Relaxed structures: Fm-3m LiCl(100) on Fm-3m NaF(100)

4 cells of LiCl(100) on 5 of NaF(100), with [01-1] along [01-3]; the film is strained by +0.0% and +0.0% in the plane and +0.2% along its normal. The learned potential PET-MAD placed the film on the substrate, for up to three pairs of terminations. DFT then relaxed up to 6 Å on each side of the interface, with the rest of the substrate held and the rest of the film rigid, and the same atoms of each slab alone.

The interface (32 Cl, 40 F, 32 Li and 40 Na atoms), relaxed in r2SCAN+rVV10:
144
Lattice="3.2144 6.4288 0 -6.4288 3.2144 0 0 0 50.4" pbc="T T F"
Na -1.607 1.605 6.82
F -6.427 3.213 6.784
F -3.212 3.213 6.784
F 0.002 3.213 6.784
Na -4.821 4.819 6.82
Na -1.607 4.819 6.82
Na 1.608 4.819 6.82
F -3.212 6.427 6.784
F 0.002 6.427 6.784
Na -1.607 8.033 6.82
F -1.6 1.611 9.1
Na -6.423 3.217 9.094
Na -3.209 3.217 9.094
Na 0.006 3.217 9.094
F -4.814 4.825 9.1
F -1.6 4.825 9.1
F 1.615 4.825 9.1
Na -3.209 6.432 9.094
Na 0.006 6.432 9.094
F -1.6 8.04 9.1
F 0 0 11.389
Na -1.607 1.607 11.389
F -3.214 3.214 11.389
F 0 3.214 11.389
Na -4.822 4.822 11.389
Na -1.607 4.822 11.389
Na 1.607 4.822 11.389
F -3.214 6.429 11.389
F 0 6.429 11.389
Na -1.607 8.036 11.389
Na 0 0 13.661
F -1.607 1.607 13.661
Na -3.214 3.214 13.661
Na 0 3.214 13.661
F -4.822 4.822 13.661
F -1.607 4.822 13.661
F 1.607 4.822 13.661
Na -3.214 6.429 13.661
Na 0 6.429 13.661
F -1.607 8.036 13.661
F 0 0 15.934
Na -1.607 1.607 15.934
F -3.214 3.214 15.934
F 0 3.214 15.934
Na -4.822 4.822 15.934
Na -1.607 4.822 15.934
Na 1.607 4.822 15.934
F -3.214 6.429 15.934
F 0 6.429 15.934
Na -1.607 8.036 15.934
F -1.606 1.603 18.223
Na -6.424 3.219 18.223
Na -3.209 3.211 18.226
Na -0.002 3.213 18.21
F -4.812 4.824 18.223
F -1.611 4.825 18.218
F 1.606 4.829 18.22
Na -3.215 6.435 18.224
Na -0.002 6.428 18.224
F -1.604 8.039 18.214
Na -1.601 1.585 20.509
F -6.397 3.202 20.526
F -3.231 3.187 20.53
F -0.004 3.216 20.478
Na -4.806 4.832 20.5
Na -1.625 4.812 20.504
Na 1.595 4.832 20.501
F -0.025 6.447 20.53
F -3.193 6.461 20.525
Na -1.602 8.039 20.493
F -1.607 1.591 22.75
Na 0.005 3.229 22.75
F -4.787 4.834 22.735
F -1.626 4.836 22.746
F 1.61 4.859 22.731
Na 0.01 0.059 22.839
Na -3.165 3.223 22.854
Na -3.25 6.45 22.852
Na -0.003 6.398 22.854
F -1.604 8.061 23.291
Li -1.619 8.086 25.16
Cl -2.421 2.602 25.704
Cl -5.723 4.085 25.701
Cl -0.693 5.727 25.703
Cl -3.997 7.208 25.698
Li 0.005 3.326 25.984
Li -3.27 4.891 25.958
Li 1.583 6.592 25.956
Li -2.468 2.504 28.285
Cl 0.005 3.302 28.336
Li -5.622 4.05 28.279
Cl -3.214 4.906 28.332
Li -0.803 5.771 28.279
Cl 1.609 6.515 28.331
Li -3.956 7.325 28.266
Cl -1.603 8.121 28.315
Cl -2.408 2.496 30.85
Li 0.003 3.3 30.85
Cl -5.622 4.104 30.85
Li -3.211 4.907 30.85
Cl -0.8 5.711 30.85
Li 1.61 6.514 30.85
Cl -4.015 7.318 30.85
Li -1.604 8.122 30.85
Li -2.408 2.496 33.397
Cl 0.003 3.3 33.397
Li -5.622 4.104 33.397
Cl -3.211 4.907 33.397
Li -0.8 5.711 33.397
Cl 1.61 6.514 33.397
Li -4.015 7.318 33.397
Cl -1.604 8.122 33.397
Cl -2.408 2.496 35.944
Li 0.003 3.3 35.944
Cl -5.622 4.104 35.944
Li -3.211 4.907 35.944
Cl -0.8 5.711 35.944
Li 1.61 6.514 35.944
Cl -4.015 7.318 35.944
Li -1.604 8.122 35.944
Li -2.408 2.496 38.491
Cl 0.003 3.3 38.491
Li -5.622 4.104 38.491
Cl -3.211 4.907 38.491
Li -0.8 5.711 38.491
Cl 1.61 6.514 38.491
Li -4.015 7.318 38.491
Cl -1.604 8.122 38.491
Cl -2.408 2.496 41.01
Cl -5.622 4.103 41.01
Cl -0.801 5.71 41.01
Cl -4.015 7.318 41.01
Li 0.013 3.308 41.077
Li -3.202 4.915 41.077
Li 1.62 6.522 41.077
Li -1.594 8.129 41.077
Li -2.404 2.502 43.441
Li -5.619 4.109 43.441
Li -0.797 5.716 43.441
Li -4.012 7.324 43.441
Cl 0.006 3.301 43.616
Cl -3.209 4.908 43.616
Cl 1.613 6.515 43.616
Cl -1.601 8.123 43.616

The strained slab of Fm-3m LiCl(100) alone (32 Cl and 32 Li atoms), relaxed in r2SCAN+rVV10:
64
Lattice="3.2144 6.4288 0 -6.4288 3.2144 0 0 0 32" pbc="T T F"
Cl -2.409 2.499 7.055
Cl -5.626 4.102 7.055
Cl -0.796 5.714 7.054
Cl -4.013 7.311 7.056
Li 0.005 3.309 7.242
Li -3.211 4.918 7.241
Li 1.619 6.521 7.24
Li -1.586 8.129 7.24
Li -2.406 2.497 9.593
Li -5.621 4.101 9.583
Li -0.797 5.712 9.582
Li -4.015 7.316 9.579
Cl 0.002 3.301 9.661
Cl -3.211 4.907 9.661
Cl 1.611 6.515 9.66
Cl -1.603 8.121 9.661
Cl -2.408 2.496 12.18
Li 0.003 3.3 12.18
Cl -5.622 4.104 12.18
Li -3.211 4.907 12.18
Cl -0.8 5.711 12.18
Li 1.61 6.514 12.18
Cl -4.015 7.318 12.18
Li -1.604 8.122 12.18
Li -2.408 2.496 14.726
Cl 0.003 3.3 14.726
Li -5.622 4.104 14.726
Cl -3.211 4.907 14.726
Li -0.8 5.711 14.726
Cl 1.61 6.514 14.726
Li -4.015 7.318 14.726
Cl -1.604 8.122 14.726
Cl -2.408 2.496 17.273
Li 0.003 3.3 17.273
Cl -5.622 4.104 17.273
Li -3.211 4.907 17.273
Cl -0.8 5.711 17.273
Li 1.61 6.514 17.273
Cl -4.015 7.318 17.273
Li -1.604 8.122 17.273
Li -2.408 2.496 19.821
Cl 0.003 3.3 19.821
Li -5.622 4.104 19.821
Cl -3.211 4.907 19.821
Li -0.8 5.711 19.821
Cl 1.61 6.514 19.821
Li -4.015 7.318 19.821
Cl -1.604 8.122 19.821
Cl -2.408 2.496 22.34
Cl -5.622 4.103 22.34
Cl -0.801 5.71 22.34
Cl -4.015 7.318 22.34
Li 0.013 3.308 22.406
Li -3.202 4.915 22.406
Li 1.62 6.522 22.406
Li -1.594 8.129 22.406
Li -2.404 2.502 24.77
Li -5.619 4.109 24.77
Li -0.797 5.716 24.77
Li -4.012 7.324 24.77
Cl 0.006 3.301 24.946
Cl -3.209 4.908 24.946
Cl 1.613 6.515 24.946
Cl -1.601 8.123 24.946
